Relaxed structures: Cmc21 Al4CO4(110) on P63/mmc MoTe2(0001)

2 cells of Al4CO4(110) on 9 of MoTe2(0001), with [1-1-2] along [11-20]; the film is strained by +3.8% and +1.5% in the plane and −2.1% along its normal. The learned potential PET-MAD placed the film on the substrate, for up to three pairs of terminations. DFT then relaxed up to 6 Å on each side of the interface, with the rest of the substrate held and the rest of the film rigid, and the same atoms of each slab alone.

The interface (64 Al, 16 C, 36 Mo, 64 O and 72 Te atoms), relaxed in r2SCAN+rVV10:
252
Lattice="10.6375 0 0 -5.3187 9.2123 0 0 0 60.48" pbc="T T F"
Te 1.768 1.024 7.168
Te 5.314 1.024 7.168
Te 8.86 1.024 7.168
Te -0.005 4.094 7.168
Te 3.541 4.094 7.168
Te 7.087 4.094 7.168
Te -1.778 7.165 7.168
Te 1.768 7.165 7.168
Te 5.314 7.165 7.168
Mo -0.007 2.048 8.958
Mo 3.539 2.048 8.958
Mo 7.085 2.048 8.958
Mo -1.78 5.119 8.958
Mo 1.766 5.119 8.958
Mo 5.312 5.119 8.958
Mo -3.553 8.19 8.958
Mo -0.007 8.19 8.958
Mo 3.539 8.19 8.958
Te 1.767 1.024 10.752
Te 5.313 1.024 10.752
Te 8.859 1.024 10.752
Te -0.006 4.094 10.752
Te 3.54 4.094 10.752
Te 7.086 4.094 10.752
Te -1.779 7.165 10.752
Te 1.767 7.165 10.752
Te 5.313 7.165 10.752
Te 0 2.047 14.229
Te 3.546 2.047 14.229
Te 7.092 2.047 14.229
Te -1.773 5.118 14.229
Te 1.773 5.118 14.229
Te 5.319 5.118 14.229
Te -3.546 8.189 14.229
Te 0 8.189 14.229
Te 3.546 8.189 14.229
Mo 1.773 1.024 16.025
Mo 5.319 1.024 16.025
Mo 8.865 1.024 16.025
Mo 0 4.094 16.025
Mo 3.546 4.094 16.025
Mo 7.092 4.094 16.025
Mo -1.773 7.165 16.025
Mo 1.773 7.165 16.025
Mo 5.319 7.165 16.025
Te 0 2.047 17.82
Te 3.546 2.047 17.82
Te 7.092 2.047 17.82
Te -1.773 5.118 17.82
Te 1.773 5.118 17.82
Te 5.319 5.118 17.82
Te -3.546 8.189 17.82
Te 0 8.189 17.82
Te 3.546 8.189 17.82
Te 1.773 1.024 21.349
Te 5.319 1.024 21.349
Te 8.865 1.024 21.349
Te 0 4.094 21.349
Te 3.546 4.094 21.349
Te 7.092 4.094 21.349
Te -1.773 7.165 21.349
Te 1.773 7.165 21.349
Te 5.319 7.165 21.349
Mo 0 2.047 23.144
Mo 3.546 2.047 23.144
Mo 7.092 2.047 23.144
Mo -1.773 5.118 23.144
Mo 1.773 5.118 23.144
Mo 5.319 5.118 23.144
Mo -3.546 8.189 23.144
Mo 0 8.189 23.144
Mo 3.546 8.189 23.144
Te 1.773 1.024 24.94
Te 5.319 1.024 24.94
Te 8.865 1.024 24.94
Te 0 4.094 24.94
Te 3.546 4.094 24.94
Te 7.092 4.094 24.94
Te -1.773 7.165 24.94
Te 1.773 7.165 24.94
Te 5.319 7.165 24.94
Te 0.048 2.044 28.423
Te 3.583 2.059 28.385
Te 7.165 2.057 28.352
Te -1.726 5.123 28.434
Te 1.811 5.119 28.43
Te 5.358 5.138 28.413
Te -3.506 8.187 28.436
Te 0.044 8.153 28.431
Te 3.58 8.164 28.437
Mo 5.402 1.056 30.13
Mo 1.831 1.027 30.214
Mo 8.886 1.017 30.193
Mo 0.048 4.085 30.225
Mo 3.601 4.098 30.2
Mo 7.12 4.07 30.186
Mo -1.753 7.163 30.244
Mo 5.363 7.171 30.237
Mo 1.824 7.143 30.252
Te 3.669 2.038 31.942
Te 0.033 8.268 31.939
Te 0.016 2.023 31.984
Te 7.129 2.043 31.996
Te -1.766 5.071 31.986
Te 1.835 5.074 32.034
Te 5.369 5.106 32.014
Te -3.517 8.218 32.037
Te 3.589 8.199 32.032
O 2.057 1.921 34.258
O -0.437 6.489 34.279
Al 2.168 3.504 34.901
Al -0.406 8.103 34.856
Al 1.872 0.486 35.137
Al -0.788 5.098 35.16
O 3.749 3.968 35.317
O 1.145 8.61 35.336
C -2.007 8.651 35.828
O 0.248 0.76 35.892
O 8.586 2.668 35.939
C 0.606 4.033 35.884
O -2.415 5.382 35.88
O 5.945 7.283 35.931
Al -0.389 2.42 36.42
Al 7.469 3.849 36.425
Al -3.028 7.047 36.408
Al 4.813 8.446 36.429
Al 4.186 3.931 36.989
Al 1.54 8.543 37.009
Al 3.975 0.549 37.266
Al 1.303 5.16 37.283
O 3.509 2.314 37.625
O 0.849 6.925 37.635
O 5.727 0.623 37.68
C 6.054 3.874 37.665
O 3.063 5.229 37.668
C 3.406 8.473 37.678
O -0.464 2.125 38.206
O -3.118 6.739 38.196
Al 6.063 2.144 38.613
Al 3.405 6.744 38.615
O 3.188 0.142 38.834
Al 9.066 0.801 38.779
Al 6.408 5.413 38.771
O 0.534 4.752 38.854
O 7.621 1.716 39.324
O 4.962 6.318 39.325
Al 3.14 1.865 39.374
Al 0.483 6.475 39.383
Al 0.155 3.183 39.56
Al -2.503 7.792 39.558
O 4.847 2.142 39.968
O 2.191 6.747 39.97
O 9.65 0.846 40.535
C 1.648 2.319 40.491
O 6.99 5.452 40.535
C -1.011 6.925 40.491
O -1.333 3.632 40.56
O -3.992 8.238 40.56
Al 8.339 2.125 40.913
Al 5.68 6.731 40.913
Al 0.742 0.674 41.097
Al -1.917 5.28 41.097
Al 5.177 2.184 41.726
Al 2.518 6.79 41.726
Al 2.265 3.431 41.913
Al -0.394 8.037 41.913
O 4.473 0.593 42.287
C 7.056 2.148 42.332
O 4.053 3.517 42.268
O 1.814 5.199 42.287
C 4.397 6.754 42.332
O 1.394 8.123 42.268
O 0.548 0.403 42.862
O -2.111 5.009 42.862
Al 7.075 0.421 43.262
Al 4.416 5.027 43.262
Al 7.429 3.664 43.433
Al 4.77 8.27 43.433
O 1.52 3.025 43.497
O -1.139 7.631 43.497
Al 4.13 0.139 44.035
O 5.966 4.575 43.971
Al 1.47 4.745 44.035
O 3.307 9.182 43.971
Al 1.15 1.465 44.219
Al -1.51 6.072 44.219
O 5.843 0.412 44.612
O 3.183 5.018 44.612
C 2.645 0.592 45.141
C -0.015 5.198 45.141
O -0.336 1.905 45.21
O 7.987 3.725 45.185
O -2.995 6.512 45.21
O 5.328 8.332 45.185
Al 9.336 0.398 45.563
Al 6.677 5.004 45.563
Al -0.92 3.553 45.747
Al -3.58 8.16 45.747
Al 6.174 0.457 46.376
Al 3.514 5.063 46.376
Al 3.262 1.704 46.563
Al 0.602 6.31 46.563
O 5.05 1.79 46.918
O 2.811 3.473 46.937
O 2.39 6.396 46.918
O 0.151 8.079 46.937
C 8.053 0.421 46.982
C 5.394 5.027 46.982
O -1.114 3.283 47.512
O -3.774 7.889 47.512
Al 5.408 3.303 47.918
Al 2.749 7.909 47.918
O 2.542 1.287 48.148
Al 8.421 1.941 48.094
O -0.117 5.893 48.148
Al 5.762 6.547 48.094
O 6.952 2.848 48.631
O 4.293 7.454 48.631
Al 2.481 2.996 48.702
Al -0.178 7.602 48.702
Al -0.514 4.334 48.874
Al -3.173 8.94 48.874
O 4.185 3.309 49.267
O 1.525 7.915 49.267
O 0.661 0.189 49.819
O 8.986 2.025 49.839
C 0.977 3.455 49.81
O -1.998 4.796 49.819
O 6.327 6.632 49.839
C -1.683 8.062 49.81
Al 7.694 3.31 50.208
Al 5.035 7.917 50.208
Al 0.089 1.81 50.487
Al -2.571 6.416 50.487
Al 4.327 0.093 51.042
Al 1.668 4.7 51.042
Al 4.486 3.208 51.053
Al 1.826 7.814 51.053
O 3.844 1.653 51.494
O 1.184 6.259 51.494
O 6.037 -0.001 51.568
C 6.387 3.265 51.636
O 3.378 4.606 51.568
C 3.728 7.872 51.636
O -0.145 1.423 52.146
O -2.804 6.03 52.146
Al 6.644 1.512 52.346
Al 3.985 6.118 52.346
Al 9.285 0.321 52.587
Al 6.625 4.927 52.587
O 7.905 0.986 53.338
O 5.246 5.592 53.338

The strained slab of Cmc21 Al4CO4(110) alone (64 Al, 16 C and 64 O atoms), relaxed in r2SCAN+rVV10:
144
Lattice="10.6375 0 0 -5.3187 9.2123 0 0 0 33.6" pbc="T T F"
O 2.079 1.9 7.195
O -0.58 6.506 7.195
Al 2.194 3.427 7.95
Al -0.465 8.034 7.95
Al 1.899 0.551 8.193
Al -0.761 5.157 8.193
O 3.748 3.931 8.39
O 1.089 8.537 8.39
C 0.622 4.049 8.893
C -2.037 8.655 8.893
O 0.278 0.779 8.962
O 8.583 2.653 9.033
O -2.382 5.386 8.962
O 5.924 7.259 9.033
Al -0.385 2.439 9.48
Al 7.493 3.857 9.511
Al -3.045 7.045 9.48
Al 4.834 8.464 9.511
Al 4.193 3.929 10.054
Al 1.534 8.536 10.054
Al 3.975 0.548 10.329
Al 1.316 5.154 10.329
O 5.73 0.626 10.724
O 3.506 2.311 10.688
C 6.059 3.876 10.731
O 3.07 5.232 10.724
O 0.846 6.917 10.688
C 3.4 8.482 10.731
O -0.45 2.13 11.265
O -3.11 6.736 11.265
Al 6.069 2.143 11.671
Al 3.41 6.749 11.671
Al 9.07 0.808 11.836
Al 6.41 5.414 11.836
O 3.198 0.138 11.898
O 0.539 4.744 11.898
O 7.627 1.719 12.384
Al 3.147 1.861 12.44
O 4.967 6.325 12.384
Al 0.487 6.467 12.44
Al 0.163 3.183 12.624
Al -2.496 7.789 12.624
O 4.854 2.138 13.026
O 2.195 6.745 13.026
O 9.657 0.846 13.595
C 1.655 2.319 13.551
O -1.325 3.632 13.621
O 6.997 5.452 13.595
C -1.004 6.925 13.551
O -3.985 8.238 13.621
Al 8.346 2.125 13.974
Al 5.687 6.731 13.974
Al 0.749 0.674 14.158
Al -1.91 5.28 14.158
Al 5.184 2.184 14.787
Al 2.525 6.79 14.787
Al 2.272 3.431 14.973
Al -0.387 8.037 14.973
O 4.48 0.593 15.348
O 4.06 3.517 15.329
O 1.821 5.199 15.348
O 1.401 8.123 15.329
C 7.064 2.148 15.393
C 4.404 6.754 15.393
O 0.555 0.403 15.923
O -2.104 5.01 15.923
Al 7.082 0.421 16.322
Al 4.423 5.028 16.322
Al 7.436 3.664 16.494
Al 4.777 8.271 16.494
O 1.528 3.026 16.558
O -1.132 7.632 16.558
O 5.973 4.576 17.031
O 3.314 9.182 17.031
Al 4.137 0.14 17.095
Al 1.477 4.746 17.095
Al 1.157 1.466 17.279
Al -1.503 6.072 17.279
O 5.85 0.412 17.672
O 3.19 5.018 17.672
C 2.652 0.592 18.201
O 7.994 3.725 18.245
C -0.007 5.199 18.201
O 5.335 8.332 18.245
O -0.329 1.906 18.271
O -2.988 6.512 18.271
Al 9.343 0.398 18.624
Al 6.684 5.005 18.624
Al -0.913 3.554 18.808
Al -3.573 8.16 18.808
Al 6.181 0.458 19.436
Al 3.521 5.064 19.436
Al 3.269 1.704 19.623
Al 0.609 6.311 19.623
C 8.06 0.421 20.043
O 5.057 1.79 19.979
O 2.818 3.473 19.998
C 5.401 5.028 20.043
O 2.397 6.396 19.979
O 0.158 8.079 19.998
O -1.107 3.283 20.572
O -3.767 7.889 20.572
Al 5.415 3.303 20.978
Al 2.756 7.909 20.978
O 2.549 1.287 21.208
Al 8.428 1.942 21.155
O -0.11 5.893 21.208
Al 5.769 6.548 21.155
O 6.959 2.848 21.691
O 4.3 7.454 21.691
Al 2.488 2.996 21.762
Al -0.171 7.602 21.762
Al -0.507 4.334 21.935
Al -3.166 8.941 21.935
O 4.192 3.309 22.328
O 1.532 7.915 22.328
O 0.668 0.19 22.879
O 8.993 2.026 22.9
C 0.984 3.456 22.87
O -1.991 4.796 22.879
O 6.334 6.632 22.9
C -1.675 8.062 22.87
Al 7.701 3.311 23.268
Al 5.042 7.917 23.268
Al 0.096 1.81 23.547
Al -2.563 6.416 23.547
Al 4.335 0.094 24.103
Al 4.493 3.208 24.113
Al 1.675 4.7 24.103
Al 1.833 7.814 24.113
O 6.044 0 24.628
O 3.851 1.653 24.554
O 3.385 4.606 24.628
O 1.192 6.259 24.554
C 6.394 3.266 24.696
C 3.735 7.872 24.696
O -0.138 1.424 25.206
O -2.797 6.03 25.206
Al 6.651 1.512 25.407
Al 3.992 6.118 25.407
Al 9.292 0.321 25.647
Al 6.632 4.927 25.647
O 7.912 0.986 26.398
O 5.253 5.592 26.398
